Relaxed surfaces of Zr2TcCo (Fm-3m)

Miller indices refer to the conventional cell with roughly a = 6.5 Å. A slab's termination, or an adsorbate's site, needn't be the most stable one. Unless it was free, the lattice is the bulk crystal's, which may come from another functional.

A (110) slab (4 Co, 4 Tc and 8 Zr atoms), relaxed in RPBE:
16
Lattice="4.6149 0 0 0 6.53 0 0 0 21.9223" pbc="T T F"
Zr 2.307 1.642 7.514
Zr 2.307 4.888 7.514
Tc 0 0 7.644
Co 0 3.265 7.727
Co 2.307 0 9.769
Zr 0 1.621 9.798
Tc 2.307 3.265 9.768
Zr 0 4.909 9.798
Zr 2.307 1.644 12.126
Zr 2.307 4.886 12.126
Tc 0 0 12.154
Co 0 3.265 12.153
Co 2.307 0 14.193
Tc 2.307 3.265 14.279
Zr 0 1.622 14.407
Zr 0 4.908 14.407

A (110) slab with C added as an adsorbate (1 C, 8 Co, 8 Tc and 16 Zr atoms, net moment 0.2 μB), relaxed in RPBE with the first 16 atoms held:
33
Lattice="4.6149 6.53 0 -4.6149 6.53 0 0 0 21.9223" pbc="T T F"
Zr -2.307 4.888 6.264
Zr 2.307 4.888 6.264
Zr -2.307 8.172 6.264
Zr 2.307 8.172 6.264
Tc 0 0 6.394
Tc 0 6.53 6.394
Co 0 3.265 6.477
Co 0 9.795 6.477
Zr 0 1.621 8.548
Tc -2.307 3.265 8.518
Tc 2.307 3.265 8.518
Zr 0 4.909 8.548
Co -2.307 6.53 8.519
Co 2.307 6.53 8.519
Zr 0 8.151 8.548
Zr 0 11.439 8.548
Zr -2.308 4.939 10.831
Zr 2.307 4.86 10.82
Co -0.025 3.285 10.931
Tc 0.022 6.534 10.914
Tc 4.593 6.534 10.915
Zr -2.308 8.175 10.872
Zr 2.307 8.191 10.918
Co 0.024 9.816 10.93
Co -2.308 6.46 12.934
Tc 2.305 3.296 13.004
Co 2.305 6.344 12.995
Tc -2.309 3.419 13.113
Zr 0.082 1.61 13.205
Zr 0.045 4.909 13.202
Zr -0.082 8.139 13.201
Zr -0.047 11.44 13.203
C 2.306 8.066 13.448

A (110) slab with O added as an adsorbate (8 Co, 1 O, 8 Tc and 16 Zr atoms, net moment 0.4 μB), relaxed in RPBE with the first 16 atoms held:
33
Lattice="4.6149 6.53 0 -4.6149 6.53 0 0 0 21.9223" pbc="T T F"
Zr -2.307 4.888 6.264
Zr 2.307 4.888 6.264
Zr -2.307 8.172 6.264
Zr 2.307 8.172 6.264
Tc 0 0 6.394
Tc 0 6.53 6.394
Co 0 3.265 6.477
Co 0 9.795 6.477
Zr 0 1.621 8.548
Tc -2.307 3.265 8.518
Tc 2.307 3.265 8.518
Zr 0 4.909 8.548
Co -2.307 6.53 8.519
Co 2.307 6.53 8.519
Zr 0 8.151 8.548
Zr 0 11.439 8.548
Co 0.002 3.282 10.876
Zr -2.31 4.877 10.877
Zr 2.318 4.886 10.887
Tc -4.601 6.53 10.893
Tc -0.013 6.53 10.898
Zr -2.31 8.183 10.877
Zr 2.318 8.174 10.887
Co 0.002 9.778 10.876
Co 2.168 6.53 12.944
Tc 2.306 3.292 13.024
Co -2.186 6.53 12.997
Tc 2.306 9.768 13.024
Zr 0.078 1.595 13.223
Zr -0.013 4.905 13.165
Zr -0.013 8.155 13.165
Zr 0.078 11.465 13.223
O -3.796 6.53 14.266

A (110) slab with O added as an adsorbate (8 Co, 1 O, 8 Tc and 16 Zr atoms, net moment 0.2 μB), relaxed in RPBE with the first 16 atoms held:
33
Lattice="4.6149 6.53 0 -4.6149 6.53 0 0 0 21.9223" pbc="T T F"
Zr -2.307 4.888 6.264
Zr 2.307 4.888 6.264
Zr -2.307 8.172 6.264
Zr 2.307 8.172 6.264
Tc 0 0 6.394
Tc 0 6.53 6.394
Co 0 3.265 6.477
Co 0 9.795 6.477
Zr 0 1.621 8.548
Tc -2.307 3.265 8.518
Tc 2.307 3.265 8.518
Zr 0 4.909 8.548
Co -2.307 6.53 8.519
Co 2.307 6.53 8.519
Zr 0 8.151 8.548
Zr 0 11.439 8.548
Co 0.008 3.265 10.913
Zr -2.312 4.891 10.889
Zr 2.311 4.896 10.872
Tc -4.612 6.525 10.88
Tc 0.003 6.535 10.88
Zr -2.304 8.164 10.872
Zr 2.303 8.169 10.889
Co -0.013 9.795 10.89
Co -2.318 6.543 12.928
Co 2.297 6.517 12.928
Tc -2.2 9.795 13.005
Tc 2.141 9.795 13.028
Zr 0.009 1.652 13.233
Zr 0.009 4.878 13.233
Zr 0 8.15 13.165
Zr 0 11.44 13.165
O -0.738 3.265 14.284

A (110) slab with O added as an adsorbate (8 Co, 1 O, 8 Tc and 16 Zr atoms, net moment 0.6 μB), relaxed in RPBE with the first 16 atoms held:
33
Lattice="4.6149 6.53 0 -4.6149 6.53 0 0 0 21.9223" pbc="T T F"
Zr -2.307 4.888 6.264
Zr 2.307 4.888 6.264
Zr -2.307 8.172 6.264
Zr 2.307 8.172 6.264
Tc 0 0 6.394
Tc 0 6.53 6.394
Co 0 3.265 6.477
Co 0 9.795 6.477
Zr 0 1.621 8.548
Tc -2.307 3.265 8.518
Tc 2.307 3.265 8.518
Zr 0 4.909 8.548
Co -2.307 6.53 8.519
Co 2.307 6.53 8.519
Zr 0 8.151 8.548
Zr 0 11.439 8.548
Tc 0 0 10.885
Co 0 3.243 10.861
Zr -2.297 4.879 10.883
Zr 2.297 4.879 10.883
Tc 0 6.53 10.92
Zr -2.296 8.181 10.884
Zr 2.296 8.181 10.884
Co 0 9.817 10.861
Co -2.468 6.53 12.948
Co 2.468 6.53 12.948
Tc -2.307 3.265 13.029
Tc 2.307 3.265 13.029
Zr 0 1.629 13.154
Zr 0 11.431 13.154
Zr 0 4.944 13.254
Zr 0 8.116 13.255
O 0 6.53 14.473

A (110) slab (8 Co, 8 Tc and 16 Zr atoms), relaxed in RPBE with the first 16 atoms held:
32
Lattice="4.6149 6.53 0 -4.6149 6.53 0 0 0 21.9223" pbc="T T F"
Zr -2.307 4.888 6.264
Zr 2.307 4.888 6.264
Zr -2.307 8.172 6.264
Zr 2.307 8.172 6.264
Tc 0 0 6.394
Tc 0 6.53 6.394
Co 0 3.265 6.477
Co 0 9.795 6.477
Zr 0 1.621 8.548
Tc -2.307 3.265 8.518
Tc 2.307 3.265 8.518
Zr 0 4.909 8.548
Co -2.307 6.53 8.519
Co 2.307 6.53 8.519
Zr 0 8.151 8.548
Zr 0 11.439 8.548
Tc 0 0 10.907
Co 0.001 3.266 10.904
Zr -2.306 4.885 10.877
Zr 2.304 4.886 10.879
Tc -0.003 6.53 10.907
Zr -2.306 8.175 10.877
Zr 2.304 8.174 10.879
Co 0.001 9.794 10.904
Co -2.31 6.53 12.943
Co 2.298 6.53 12.948
Tc 2.301 3.267 13.034
Tc 2.301 9.793 13.034
Zr 0.003 1.625 13.158
Zr -0.001 4.907 13.163
Zr -0.001 8.153 13.163
Zr 0.003 11.435 13.158
